Relaxed structures from a DFT study of interstitial O in amorphous In-Zn oxide (In:Zn = 1:3)

They can include metastable forms and reference structures, such as a clean host or a free molecule. Learned potentials proposed many of the starting structures, and made any amorphous part.

A periodic cell (In18O82Zn54), relaxed in r2SCAN:
154
Lattice="12.4634 0 0 0 12.4634 0 0 0 12.4634" pbc="T T T"
O 10.477 3.396 0.001
O 10.472 6.975 0.184
O 3.319 3.663 0.366
Zn 7.696 7.78 0.406
Zn 7.221 4.812 0.79
Zn 4.02 5.427 0.826
Zn 4.332 2.039 0.851
Zn 10.97 5.033 0.89
In 10.576 9.094 0.938
O 6.176 11.843 0.954
O 0.697 1.972 1.114
Zn 9.032 2.774 1.225
Zn 2.851 8.165 1.15
O 4.829 8.767 1.178
Zn 9.993 12.11 1.218
Zn 1.591 3.901 1.287
Zn 0.761 10.46 1.294
O 0.146 8.452 1.362
O 8.929 10.391 1.375
In 4.33 10.972 1.379
O 3.276 0.48 1.577
O 2.567 6.38 1.733
O 5.777 2.549 1.918
O 8.846 4.604 1.898
O 5.713 5.614 1.854
O 2.48 9.956 1.903
Zn 6.728 0.903 1.958
O 8.769 1.03 1.967
O 11.553 11.103 1.992
O 7.81 7.592 2.271
O 11.436 5.746 2.699
In 5.717 7.625 2.793
O 10.221 8.333 2.933
Zn 0.355 1.705 3.009
Zn 5.463 4.058 3.037
In 9.343 6.282 2.969
O 1.362 3.422 3.237
In 12.217 7.757 3.413
In 8.543 9.51 3.435
Zn 3.083 0.506 3.584
Zn 2.957 6.412 3.644
O 4.102 11.286 3.621
O 6.477 9.524 3.65
O 11.06 1.127 3.859
Zn 0.224 4.808 3.91
O 6.765 0.576 3.974
O 3.87 8.167 4.043
In 11.664 11.478 4.046
In 8.869 0.748 4.071
O 3.883 4.774 4.094
In 2.643 9.855 4.106
O 1.183 0.301 4.175
O 0.507 9.641 4.232
Zn 5.915 11.334 4.263
O 1.199 6.499 4.43
O 9.372 11.211 4.514
Zn 2.756 3.309 4.695
O 6.28 3.743 4.797
O 8.814 5.631 4.916
O 6.075 6.922 4.856
O 3.79 1.59 5.087
Zn 5.803 1.87 5.084
O 11.327 7.295 5.335
Zn 5.451 8.8 5.348
O 11.65 4.045 5.408
Zn 10.889 2.255 5.474
Zn 8.039 3.93 5.486
Zn 5.175 5.293 5.46
O 8.957 2.197 5.582
O 8.734 8.74 5.703
Zn 10.559 5.545 5.76
Zn 7.742 7.055 5.81
O 6.256 10.72 6.048
Zn 0.776 0.634 6.063
Zn 0.648 6.994 6.224
O 11.921 11.544 6.153
Zn 0.454 9.916 6.262
O 2.402 10.153 6.305
O 1.962 3.5 6.42
In 8.279 10.62 6.63
O 5.934 1.696 7.039
Zn 0.144 3.525 7.048
O 11.838 1.678 7.119
In 10.368 8.192 7.068
O 4.826 8.632 7.194
In 3.884 1.159 7.306
O 4.734 5.157 7.371
O 2.082 6.38 7.441
O 0.021 8.463 7.414
O 7.844 3.835 7.521
O 8.767 0.01 7.627
Zn 8.428 1.927 7.65
O 10.361 6.15 7.589
Zn 2.996 8.844 7.615
O 1.813 0.625 7.712
O 7.358 6.782 7.692
Zn 10.757 12.026 7.659
Zn 5.42 10.483 7.788
Zn 5.364 6.905 7.912
O 10.048 10.084 7.925
In 2.71 4.444 8.082
Zn 2.276 11.304 8.122
In 5.842 3.491 8.15
Zn 8.633 5.449 8.334
O 4.176 11.785 8.474
O 2.424 7.257 8.598
O 7.212 10.176 8.561
O 3.847 2.743 8.664
O 0.309 4.183 8.835
Zn 0.314 1.35 8.97
Zn 11.45 5.572 9.144
Zn 7.366 8.284 9.1
Zn 0.659 8.328 9.237
O 1.9 9.824 9.221
Zn 7.518 12.03 9.235
O 11.452 12.383 9.456
O 9.194 7.946 9.627
O 8.776 2.064 9.702
O 5.684 7.551 9.746
O 9.691 5.076 9.941
In 9.642 9.882 10.015
O 6.241 0.663 10.056
O 5.804 3.919 10.225
O 2.697 4.747 10.176
O 12.286 6.97 10.193
Zn 9.798 0.659 10.458
Zn 4.618 12.245 10.467
Zn 2.904 6.591 10.623
Zn 3.898 3.214 10.708
Zn 0.923 4.028 10.724
Zn 6.002 5.783 10.748
O 0.774 2.008 10.777
Zn 6.884 2.209 10.846
O 8.65 11.511 10.815
Zn 9.216 3.552 10.929
Zn 9.41 6.643 11.046
Zn 2.333 10.014 11.098
Zn 11.935 11.526 11.175
O 3.801 1.336 11.416
In 5.177 8.621 11.528
O 11.149 9.762 11.463
O 4.183 10.551 11.502
O 2.123 8.098 11.665
O 7.202 9.156 11.69
O 7.589 6.166 11.835
O 4.486 6.55 11.762
O 1.228 11.386 12.006
O 10.808 0.415 12.12
Zn 11.79 2.078 12.204
O 7.715 3.164 12.234
In 0.248 7.073 12.214
In 1.97 0.884 12.317
O 0.446 4.952 12.442
Zn 7.545 10.923 12.434

A periodic cell (In18O82Zn54), relaxed in HSE06:
154
Lattice="12.4634 0 0 0 12.4634 0 0 0 12.4634" pbc="T T T"
O 10.475 6.982 0.186
O 3.324 3.668 0.367
Zn 7.666 7.779 0.419
Zn 7.239 4.811 0.8
Zn 4.031 5.433 0.832
Zn 4.314 2.039 0.863
Zn 10.971 5.037 0.893
In 10.582 9.086 0.941
O 6.173 11.826 0.979
O 0.713 1.972 1.113
Zn 2.854 8.155 1.14
Zn 9.036 2.773 1.213
O 4.83 8.755 1.185
Zn 9.999 12.106 1.228
Zn 1.594 3.914 1.282
Zn 0.764 10.451 1.294
O 0.138 8.443 1.359
O 8.945 10.376 1.365
In 4.327 10.964 1.378
O 3.274 0.466 1.573
O 2.574 6.375 1.735
O 5.763 2.532 1.931
O 8.864 4.607 1.902
O 5.72 5.619 1.866
O 2.487 9.948 1.9
Zn 6.732 0.896 1.974
O 8.777 1.033 1.983
O 11.563 11.109 2.003
O 7.815 7.582 2.28
O 11.425 5.754 2.709
In 5.73 7.63 2.8
O 10.219 8.332 2.929
Zn 0.361 1.712 3.009
Zn 5.467 4.056 3.038
In 9.342 6.282 2.972
O 1.351 3.435 3.241
In 12.211 7.759 3.405
In 8.557 9.518 3.425
Zn 3.084 0.485 3.595
Zn 2.956 6.406 3.639
O 6.503 9.521 3.633
O 4.102 11.269 3.619
O 11.064 1.133 3.866
Zn 0.211 4.817 3.921
O 6.779 0.57 3.991
O 3.879 8.165 4.037
In 11.668 11.493 4.042
In 8.877 0.743 4.076
O 3.885 4.772 4.101
In 2.651 9.838 4.09
O 1.18 0.307 4.174
O 0.521 9.641 4.209
Zn 5.927 11.322 4.244
O 1.196 6.516 4.417
O 9.387 11.214 4.484
Zn 2.751 3.314 4.702
O 6.282 3.741 4.799
O 8.814 5.634 4.912
O 6.082 6.935 4.86
O 3.789 1.588 5.1
Zn 5.805 1.868 5.092
O 11.335 7.299 5.322
Zn 5.447 8.8 5.345
O 11.645 4.062 5.429
Zn 10.888 2.269 5.476
Zn 8.039 3.926 5.487
Zn 5.186 5.298 5.451
O 8.958 2.191 5.578
O 8.748 8.756 5.702
Zn 10.55 5.56 5.768
Zn 7.752 7.066 5.812
O 6.263 10.697 6.029
Zn 0.771 0.628 6.068
O 11.915 11.536 6.141
Zn 0.661 6.998 6.212
Zn 0.473 9.923 6.229
O 2.413 10.152 6.288
O 1.959 3.53 6.427
In 8.264 10.602 6.65
In 10.391 8.213 7.024
O 5.932 1.711 7.051
O 11.847 1.681 7.111
Zn 0.148 3.525 7.065
O 4.81 8.636 7.193
In 3.888 1.17 7.307
O 4.741 5.167 7.368
O 0.033 8.475 7.386
O 7.841 3.84 7.522
O 2.054 6.37 7.481
Zn 8.42 1.917 7.649
O 10.348 6.197 7.587
Zn 2.986 8.845 7.617
O 8.765 12.451 7.619
O 1.824 0.627 7.706
O 7.359 6.806 7.695
Zn 10.752 12.001 7.657
Zn 5.412 10.483 7.764
Zn 5.376 6.921 7.911
O 10.044 10.059 7.938
In 5.843 3.507 8.138
In 2.735 4.449 8.069
Zn 2.304 11.306 8.101
Zn 8.629 5.466 8.326
O 7.194 10.175 8.547
O 4.19 11.803 8.459
O 3.856 2.753 8.645
O 2.407 7.249 8.581
O 0.256 4.187 8.85
Zn 0.313 1.335 8.97
Zn 11.427 5.597 9.148
Zn 7.355 8.298 9.127
Zn 0.658 8.336 9.215
O 1.907 9.831 9.209
Zn 7.523 12.002 9.251
O 11.452 12.368 9.452
O 8.779 2.051 9.701
O 9.157 7.961 9.695
O 5.668 7.552 9.754
O 9.67 5.082 9.939
In 9.685 9.865 10.025
O 6.264 0.629 10.103
O 5.805 3.918 10.207
O 2.689 4.74 10.152
O 12.273 6.998 10.189
Zn 9.795 0.632 10.451
Zn 4.617 12.247 10.472
Zn 2.889 6.581 10.622
Zn 3.894 3.212 10.698
Zn 0.913 4.024 10.709
O 0.773 1.998 10.78
Zn 6.896 2.216 10.825
Zn 5.994 5.787 10.752
O 8.669 11.474 10.809
Zn 9.229 3.543 10.923
Zn 9.388 6.628 11.067
Zn 2.325 10.012 11.092
Zn 11.935 11.539 11.193
O 3.785 1.336 11.413
In 5.158 8.616 11.535
O 11.166 9.767 11.48
O 4.175 10.537 11.504
O 2.106 8.092 11.661
O 7.158 9.151 11.713
O 4.471 6.555 11.757
O 7.57 6.166 11.85
O 1.233 11.395 12.009
O 10.799 0.42 12.123
Zn 11.797 2.071 12.215
O 7.721 3.163 12.23
In 0.23 7.082 12.199
In 1.971 0.883 12.319
O 0.444 4.971 12.434
Zn 7.539 10.908 12.441
O 10.487 3.396 12.46

A periodic cell (In18O82Zn54, charge -1, net moment 1 μB), relaxed in r2SCAN:
154
Lattice="12.4634 0 0 0 12.4634 0 0 0 12.4634" pbc="T T T"
O 10.488 3.408 0.049
O 10.49 6.953 0.184
O 3.308 3.666 0.323
Zn 7.675 7.745 0.389
Zn 4.347 2.052 0.809
Zn 7.168 4.74 0.799
Zn 11.101 5.041 0.841
Zn 4 5.434 0.797
In 10.568 9.084 0.944
O 6.161 11.841 0.961
O 0.679 2.014 1.101
Zn 2.85 8.176 1.208
O 4.824 8.785 1.185
Zn 10.031 12.095 1.168
Zn 9.038 2.77 1.252
Zn 1.595 3.913 1.272
Zn 0.747 10.475 1.336
O 0.128 8.456 1.385
O 8.925 10.383 1.378
In 4.307 10.979 1.389
O 3.295 0.508 1.582
O 2.567 6.369 1.737
O 5.676 5.604 1.848
Zn 6.731 0.916 1.944
O 8.779 0.996 1.947
O 5.794 2.577 1.868
O 2.469 9.963 1.961
O 11.523 11.075 2.036
O 8.65 4.484 2.058
O 7.798 7.571 2.255
O 11.387 5.695 2.678
In 5.707 7.61 2.773
In 9.304 6.215 2.93
O 10.194 8.291 2.928
Zn 0.352 1.699 2.998
Zn 5.477 4.051 3.046
O 1.369 3.413 3.228
In 12.189 7.756 3.407
In 8.548 9.499 3.436
Zn 3.074 0.509 3.576
Zn 2.945 6.394 3.65
O 6.48 9.527 3.639
O 4.09 11.284 3.648
O 11.059 1.129 3.86
Zn 0.204 4.786 3.88
O 6.755 0.598 3.963
In 8.867 0.751 4.058
O 3.886 4.768 4.099
O 3.868 8.147 4.06
In 2.642 9.841 4.141
In 11.651 11.471 4.067
O 1.168 0.283 4.166
O 1.153 6.483 4.339
O 0.505 9.631 4.261
Zn 5.914 11.348 4.255
O 9.354 11.214 4.523
Zn 2.751 3.311 4.704
O 6.263 3.714 4.814
O 6.114 6.896 4.814
O 8.826 5.604 4.918
O 3.753 1.58 5.078
Zn 5.755 1.844 5.111
O 11.321 7.285 5.338
Zn 5.525 8.795 5.312
O 11.679 4.041 5.416
Zn 10.903 2.257 5.476
Zn 8.031 3.906 5.477
Zn 5.182 5.3 5.455
O 8.969 2.187 5.589
O 8.727 8.744 5.697
Zn 10.565 5.525 5.759
Zn 7.766 7.035 5.796
O 6.239 10.747 6.043
Zn 0.783 0.596 6.065
Zn 0.613 6.938 6.194
O 11.916 11.514 6.163
Zn 0.442 9.873 6.291
O 2.409 9.981 6.392
O 2.019 3.478 6.453
In 8.247 10.618 6.637
O 5.825 1.669 7.058
O 11.873 1.684 7.107
Zn 0.197 3.5 7.058
O 2.23 6.523 7.082
In 10.355 8.185 7.082
O 4.901 8.576 7.125
Zn 3.013 8.283 7.211
In 3.778 1.176 7.355
O 4.786 5.185 7.37
O 12.452 8.432 7.441
O 7.822 3.801 7.531
O 8.751 0.008 7.629
O 10.352 6.14 7.583
Zn 10.736 11.996 7.648
O 1.798 0.49 7.711
Zn 8.478 1.93 7.688
O 7.441 6.788 7.691
Zn 5.349 10.423 7.764
Zn 5.467 6.904 7.936
O 10.007 10.076 7.938
In 2.695 4.659 8.024
In 5.797 3.466 8.149
Zn 2.285 11.077 8.168
Zn 8.651 5.401 8.337
O 7.163 10.169 8.549
O 4.123 11.717 8.499
O 3.767 2.825 8.651
O 0.397 4.361 8.755
Zn 0.364 1.259 8.957
Zn 11.48 5.675 9.137
O 2.649 7.921 9.089
Zn 7.417 8.304 9.116
Zn 0.709 8.471 9.249
Zn 7.499 12.001 9.241
O 11.405 12.406 9.421
O 1.188 10.347 9.561
O 8.805 2.051 9.723
O 9.226 7.95 9.667
O 5.771 7.525 9.767
O 9.737 5.06 9.94
O 6.224 0.66 10.036
In 9.687 9.888 10.046
O 2.729 4.871 10.143
O 5.806 3.905 10.225
O 12.334 7.042 10.178
Zn 4.592 12.243 10.447
Zn 9.818 0.63 10.489
Zn 2.96 6.732 10.582
O 0.767 2.062 10.729
Zn 3.858 3.254 10.661
Zn 0.969 4.083 10.652
Zn 6.894 2.197 10.826
Zn 6.015 5.768 10.759
O 8.631 11.496 10.821
Zn 9.237 3.549 10.947
Zn 12.14 11.409 10.955
Zn 9.417 6.615 11.057
Zn 2.293 10.051 11.127
O 3.785 1.349 11.39
In 5.161 8.633 11.515
O 11.169 9.768 11.495
O 4.16 10.548 11.487
O 7.187 9.147 11.706
O 4.509 6.572 11.768
O 2.135 8.179 11.79
O 7.612 6.106 11.86
O 10.892 0.352 12.083
O 1.239 11.445 12.144
Zn 11.777 2.056 12.164
O 7.739 3.129 12.22
In 0.278 7.131 12.187
In 1.963 0.927 12.323
O 0.487 4.986 12.401
Zn 7.537 10.91 12.455

A periodic cell (In18O82Zn54, charge -1, net moment 1 μB), relaxed in HSE06:
154
Lattice="12.4634 0 0 0 12.4634 0 0 0 12.4634" pbc="T T T"
O 10.498 3.408 0.039
Zn 7.533 10.895 0
O 10.488 6.966 0.184
O 3.312 3.669 0.332
Zn 7.654 7.739 0.403
Zn 4.331 2.054 0.825
Zn 7.192 4.746 0.807
Zn 11.089 5.048 0.846
Zn 4.015 5.434 0.81
In 10.569 9.079 0.95
O 6.159 11.825 0.988
O 0.696 2.015 1.099
Zn 9.042 2.771 1.238
Zn 2.853 8.161 1.188
O 4.825 8.772 1.197
Zn 10.033 12.096 1.187
Zn 1.598 3.933 1.269
Zn 0.748 10.467 1.341
O 0.118 8.45 1.379
O 8.939 10.373 1.375
In 4.307 10.97 1.388
O 3.294 0.494 1.581
O 2.577 6.361 1.738
O 5.785 2.56 1.883
O 5.69 5.608 1.861
O 2.477 9.955 1.947
Zn 6.734 0.908 1.962
O 8.785 1.005 1.967
O 8.694 4.503 2.038
O 11.532 11.087 2.046
O 7.804 7.564 2.267
O 11.375 5.708 2.685
In 5.72 7.611 2.781
In 9.304 6.222 2.943
O 10.193 8.297 2.927
Zn 0.358 1.712 2.999
Zn 5.479 4.047 3.048
O 1.354 3.43 3.232
In 12.184 7.759 3.4
In 8.56 9.509 3.432
Zn 3.076 0.489 3.588
Zn 2.938 6.387 3.646
O 6.503 9.524 3.629
O 4.091 11.266 3.641
O 11.061 1.134 3.869
Zn 0.191 4.801 3.893
O 6.769 0.592 3.98
In 8.874 0.745 4.067
O 3.887 4.766 4.103
O 3.875 8.144 4.058
In 2.648 9.823 4.114
In 11.657 11.489 4.064
O 1.166 0.292 4.165
O 0.517 9.636 4.232
Zn 5.923 11.339 4.241
O 1.147 6.504 4.33
O 9.368 11.216 4.5
Zn 2.745 3.316 4.712
O 6.264 3.713 4.817
O 6.119 6.906 4.816
O 8.818 5.605 4.918
O 3.754 1.576 5.09
Zn 5.758 1.843 5.119
O 11.319 7.287 5.32
Zn 5.532 8.798 5.306
O 11.665 4.055 5.431
Zn 5.185 5.304 5.447
Zn 10.901 2.266 5.482
Zn 8.029 3.899 5.484
O 8.97 2.178 5.588
O 8.733 8.757 5.7
Zn 10.551 5.54 5.766
Zn 7.769 7.04 5.807
O 6.252 10.735 6.029
Zn 0.78 0.596 6.07
Zn 0.621 6.941 6.188
O 11.912 11.513 6.152
Zn 0.462 9.885 6.255
O 2.421 9.992 6.357
O 2.01 3.498 6.458
In 8.237 10.604 6.657
In 10.377 8.205 7.032
O 5.829 1.682 7.071
O 11.884 1.69 7.106
Zn 0.194 3.509 7.067
O 2.224 6.522 7.118
Zn 3.015 8.289 7.146
O 4.896 8.581 7.118
In 3.789 1.183 7.356
O 4.786 5.192 7.366
O 12.458 8.448 7.402
O 7.819 3.804 7.534
O 10.337 6.186 7.58
O 8.752 12.451 7.628
O 1.816 0.495 7.702
Zn 8.466 1.918 7.688
O 7.428 6.8 7.699
Zn 5.348 10.427 7.743
Zn 10.737 11.966 7.655
Zn 5.457 6.916 7.94
O 10.004 10.05 7.949
In 2.699 4.661 8.016
In 5.794 3.486 8.132
Zn 2.31 11.087 8.152
Zn 8.647 5.416 8.331
O 7.151 10.166 8.539
O 4.141 11.736 8.486
O 3.776 2.832 8.628
O 0.367 4.372 8.763
Zn 0.367 1.241 8.955
O 2.637 7.829 9.034
Zn 11.462 5.696 9.134
Zn 7.397 8.31 9.134
Zn 0.709 8.472 9.215
Zn 7.502 11.976 9.257
O 11.411 12.389 9.426
O 1.244 10.318 9.534
O 8.804 2.042 9.722
O 9.182 7.963 9.729
O 5.743 7.534 9.776
O 9.724 5.064 9.936
O 6.246 0.626 10.089
O 2.721 4.846 10.128
In 9.716 9.869 10.052
O 5.808 3.905 10.204
O 12.308 7.077 10.17
Zn 9.809 0.605 10.477
Zn 4.592 12.241 10.453
Zn 3.858 3.241 10.643
Zn 0.956 4.076 10.643
Zn 2.94 6.698 10.604
O 0.768 2.051 10.732
Zn 6.902 2.208 10.805
Zn 6.005 5.774 10.76
O 8.649 11.46 10.816
Zn 9.247 3.542 10.941
Zn 12.1 11.447 11.021
Zn 9.4 6.601 11.071
Zn 2.276 10.054 11.138
O 3.771 1.348 11.39
In 5.146 8.627 11.53
O 11.169 9.776 11.514
O 4.152 10.532 11.495
O 7.149 9.14 11.734
O 4.5 6.575 11.771
O 2.12 8.164 11.772
O 7.594 6.109 11.866
O 10.872 0.368 12.091
O 1.234 11.457 12.148
Zn 11.789 2.056 12.174
O 7.743 3.131 12.217
In 0.253 7.142 12.169
In 1.968 0.927 12.33
O 0.477 5.008 12.394

A periodic cell (In18O82Zn54, charge -2), relaxed in r2SCAN:
154
Lattice="12.4634 0 0 0 12.4634 0 0 0 12.4634" pbc="T T T"
O 10.479 3.391 0.048
O 10.501 6.931 0.152
O 3.312 3.664 0.279
Zn 7.61 7.751 0.358
Zn 3.99 5.447 0.744
Zn 4.327 2.027 0.772
Zn 7.158 4.727 0.786
Zn 11.106 5.025 0.825
In 10.551 9.063 0.935
O 6.143 11.813 0.967
O 0.692 1.997 1.079
O 4.819 8.764 1.144
Zn 9.027 2.749 1.244
Zn 1.605 3.906 1.248
Zn 2.843 8.148 1.23
Zn 10.033 12.072 1.153
Zn 0.75 10.425 1.278
O 0.09 8.436 1.395
O 8.91 10.363 1.363
In 4.273 10.943 1.351
O 3.28 0.48 1.558
O 2.571 6.323 1.74
O 5.66 5.584 1.821
Zn 6.711 0.891 1.94
O 8.765 0.973 1.933
O 5.764 2.545 1.851
O 2.452 9.934 1.991
O 11.525 11.052 2.018
O 8.616 4.451 2.067
O 7.783 7.551 2.219
O 11.361 5.672 2.663
In 5.694 7.596 2.743
In 9.283 6.192 2.91
O 10.169 8.264 2.923
Zn 0.353 1.683 2.971
Zn 5.458 4.031 3.019
O 1.364 3.4 3.208
In 12.175 7.756 3.409
In 8.537 9.486 3.426
Zn 3.062 0.476 3.545
O 6.473 9.501 3.632
O 4.082 11.258 3.636
Zn 2.941 6.368 3.652
O 11.054 1.118 3.834
Zn 0.206 4.787 3.848
O 6.751 0.578 3.958
In 8.863 0.736 4.044
O 3.877 8.12 4.024
In 11.658 11.451 4.047
O 3.881 4.739 4.098
O 1.155 0.272 4.154
In 2.643 9.812 4.166
Zn 5.9 11.326 4.24
O 1.142 6.479 4.3
O 0.497 9.622 4.27
O 9.349 11.2 4.503
Zn 2.736 3.287 4.688
O 6.27 3.691 4.778
O 6.125 6.867 4.783
O 8.842 5.585 4.91
O 3.746 1.56 5.026
Zn 5.738 1.828 5.093
O 11.338 7.278 5.342
Zn 5.494 8.755 5.294
Zn 10.905 2.261 5.44
O 11.71 4.034 5.404
Zn 5.191 5.276 5.436
Zn 8.026 3.894 5.463
O 8.974 2.179 5.571
Zn 10.587 5.518 5.748
O 8.733 8.735 5.685
Zn 7.774 7.026 5.769
O 6.226 10.737 6.03
Zn 0.756 0.58 6.053
O 11.899 11.496 6.149
Zn 0.653 6.926 6.191
Zn 0.453 9.866 6.301
O 2.414 9.947 6.409
O 2.066 3.342 6.479
In 8.226 10.602 6.628
O 5.756 1.679 7.038
Zn 0.224 3.464 7.04
O 11.84 1.671 7.084
O 2.232 6.502 7.095
In 10.367 8.178 7.075
O 4.899 8.552 7.105
In 3.698 1.238 7.322
O 4.812 5.163 7.349
Zn 3.009 8.248 7.404
O 12.454 8.424 7.447
O 7.821 3.781 7.522
O 8.728 0.002 7.613
O 10.357 6.129 7.573
Zn 10.72 11.991 7.631
O 1.76 0.486 7.704
Zn 8.506 1.927 7.687
O 7.465 6.779 7.663
Zn 5.307 10.411 7.738
Zn 5.486 6.888 7.908
O 9.987 10.069 7.926
In 2.69 4.676 7.988
In 5.79 3.447 8.155
Zn 2.27 11.068 8.168
Zn 8.661 5.386 8.319
O 7.136 10.162 8.533
O 4.1 11.733 8.47
O 3.748 2.847 8.676
O 0.375 4.323 8.737
Zn 0.333 1.25 8.951
Zn 11.499 5.684 9.119
Zn 7.429 8.301 9.088
Zn 0.787 8.485 9.22
Zn 7.479 11.987 9.229
O 2.826 8.363 9.345
O 11.354 12.423 9.408
O 1.051 10.441 9.524
O 8.798 2.047 9.72
O 5.812 7.486 9.738
O 9.234 7.949 9.663
O 9.747 5.054 9.93
O 6.214 0.654 10.028
In 9.688 9.893 10.038
O 2.711 4.937 10.112
O 12.426 7.022 10.137
O 5.803 3.893 10.228
Zn 4.563 12.244 10.409
Zn 9.802 0.622 10.501
Zn 2.913 6.82 10.515
Zn 0.979 4.089 10.625
O 0.759 2.057 10.714
Zn 3.827 3.287 10.663
Zn 5.999 5.761 10.746
Zn 6.883 2.187 10.82
O 8.61 11.488 10.813
Zn 9.237 3.546 10.939
Zn 2.322 9.928 10.949
Zn 12.18 11.364 10.882
Zn 9.394 6.604 11.047
O 3.763 1.342 11.37
In 5.107 8.635 11.432
O 11.151 9.761 11.495
O 4.14 10.557 11.472
O 4.486 6.58 11.72
O 7.143 9.146 11.669
O 7.604 6.093 11.853
O 2.082 8.166 11.876
O 10.889 0.346 12.079
Zn 11.779 2.046 12.149
O 1.262 11.386 12.107
O 7.736 3.119 12.211
In 0.268 7.117 12.175
In 1.946 0.87 12.293
O 0.478 4.964 12.386
Zn 7.509 10.892 12.442

A periodic cell (In18O82Zn54, charge -2), relaxed in HSE06:
154
Lattice="12.4634 0 0 0 12.4634 0 0 0 12.4634" pbc="T T T"
O 10.49 3.387 0.034
O 10.497 6.941 0.156
O 3.319 3.668 0.278
Zn 7.593 7.737 0.371
Zn 4.311 2.03 0.786
Zn 7.178 4.727 0.792
Zn 11.099 5.027 0.828
Zn 4.002 5.45 0.753
In 10.558 9.062 0.939
O 6.139 11.795 0.993
O 0.71 1.997 1.075
Zn 9.032 2.747 1.225
Zn 1.61 3.917 1.241
Zn 2.847 8.139 1.219
O 4.822 8.752 1.159
Zn 10.045 12.073 1.16
Zn 0.755 10.422 1.276
O 0.081 8.431 1.393
O 8.927 10.354 1.358
In 4.272 10.935 1.357
O 3.283 0.468 1.561
O 2.582 6.319 1.743
O 5.672 5.587 1.831
O 8.771 0.978 1.948
O 5.755 2.529 1.865
Zn 6.714 0.882 1.957
O 8.653 4.464 2.048
O 2.461 9.929 1.987
O 11.537 11.06 2.029
O 7.787 7.542 2.23
O 11.349 5.683 2.668
In 5.707 7.599 2.753
In 9.284 6.196 2.915
O 10.167 8.269 2.921
Zn 0.358 1.693 2.97
Zn 5.462 4.028 3.02
O 1.352 3.415 3.209
In 12.168 7.761 3.401
In 8.551 9.498 3.418
Zn 3.067 0.459 3.564
Zn 2.937 6.362 3.649
O 6.499 9.497 3.626
O 4.08 11.242 3.643
O 11.057 1.122 3.84
Zn 0.192 4.797 3.856
O 6.763 0.57 3.975
In 8.871 0.727 4.047
O 3.884 8.121 4.019
In 11.667 11.468 4.044
O 3.884 4.737 4.099
O 1.154 0.282 4.153
In 2.648 9.796 4.152
Zn 5.91 11.314 4.231
O 1.135 6.495 4.287
O 0.51 9.624 4.251
O 9.365 11.202 4.477
Zn 2.733 3.29 4.694
O 6.269 3.689 4.784
O 6.127 6.879 4.788
O 8.832 5.589 4.903
O 3.744 1.556 5.054
Zn 5.741 1.825 5.103
O 11.341 7.288 5.328
Zn 5.488 8.756 5.292
Zn 10.9 2.269 5.442
O 11.681 4.051 5.408
Zn 5.194 5.28 5.427
Zn 8.027 3.886 5.464
O 8.97 2.167 5.566
Zn 10.571 5.542 5.748
O 8.743 8.749 5.692
Zn 7.779 7.036 5.773
O 6.23 10.717 6.022
Zn 0.755 0.585 6.056
O 11.896 11.497 6.138
Zn 0.665 6.936 6.175
Zn 0.469 9.876 6.273
O 2.42 9.953 6.395
O 2.038 3.405 6.466
In 8.21 10.583 6.652
Zn 0.207 3.491 7.041
In 10.389 8.199 7.037
O 5.773 1.683 7.055
O 11.856 1.686 7.075
O 2.227 6.506 7.103
O 4.887 8.551 7.103
In 3.729 1.216 7.339
O 4.811 5.172 7.343
Zn 3.002 8.254 7.405
O 12.46 8.44 7.422
O 7.817 3.782 7.521
O 10.344 6.172 7.568
Zn 10.717 11.96 7.635
O 8.725 12.441 7.607
O 1.783 0.498 7.692
Zn 8.489 1.912 7.685
O 7.459 6.791 7.665
Zn 5.3 10.403 7.728
Zn 5.489 6.898 7.907
O 9.98 10.044 7.944
In 2.693 4.683 7.974
In 5.784 3.469 8.134
Zn 2.273 11.079 8.162
Zn 8.658 5.397 8.31
O 7.121 10.155 8.528
O 4.107 11.737 8.471
O 3.754 2.851 8.643
O 0.343 4.336 8.745
Zn 0.336 1.252 8.942
Zn 11.479 5.702 9.118
Zn 7.415 8.302 9.107
Zn 0.781 8.49 9.204
Zn 7.484 11.963 9.245
O 2.811 8.358 9.346
O 11.364 12.418 9.399
O 1.063 10.446 9.523
O 8.797 2.03 9.717
O 5.793 7.487 9.745
O 9.195 7.956 9.723
O 9.73 5.054 9.924
O 6.231 0.617 10.076
O 2.708 4.928 10.088
O 12.394 7.051 10.137
In 9.711 9.87 10.052
O 5.803 3.89 10.202
Zn 4.566 12.235 10.426
Zn 9.804 0.592 10.491
Zn 2.905 6.814 10.514
Zn 3.826 3.278 10.642
Zn 0.972 4.091 10.615
O 0.766 2.055 10.712
Zn 5.988 5.762 10.746
Zn 6.891 2.195 10.795
O 8.625 11.453 10.809
Zn 9.249 3.53 10.929
Zn 2.32 9.914 10.949
Zn 12.189 11.366 10.884
Zn 9.381 6.584 11.062
O 3.751 1.341 11.369
In 5.102 8.625 11.448
O 11.159 9.768 11.507
O 4.138 10.534 11.481
O 4.475 6.585 11.72
O 7.112 9.136 11.697
O 7.587 6.09 11.858
O 2.063 8.153 11.876
O 10.882 0.354 12.078
O 1.267 11.398 12.11
Zn 11.793 2.04 12.152
O 7.739 3.117 12.203
In 0.247 7.125 12.164
In 1.951 0.868 12.298
O 0.471 4.984 12.382
Zn 7.507 10.876 12.454
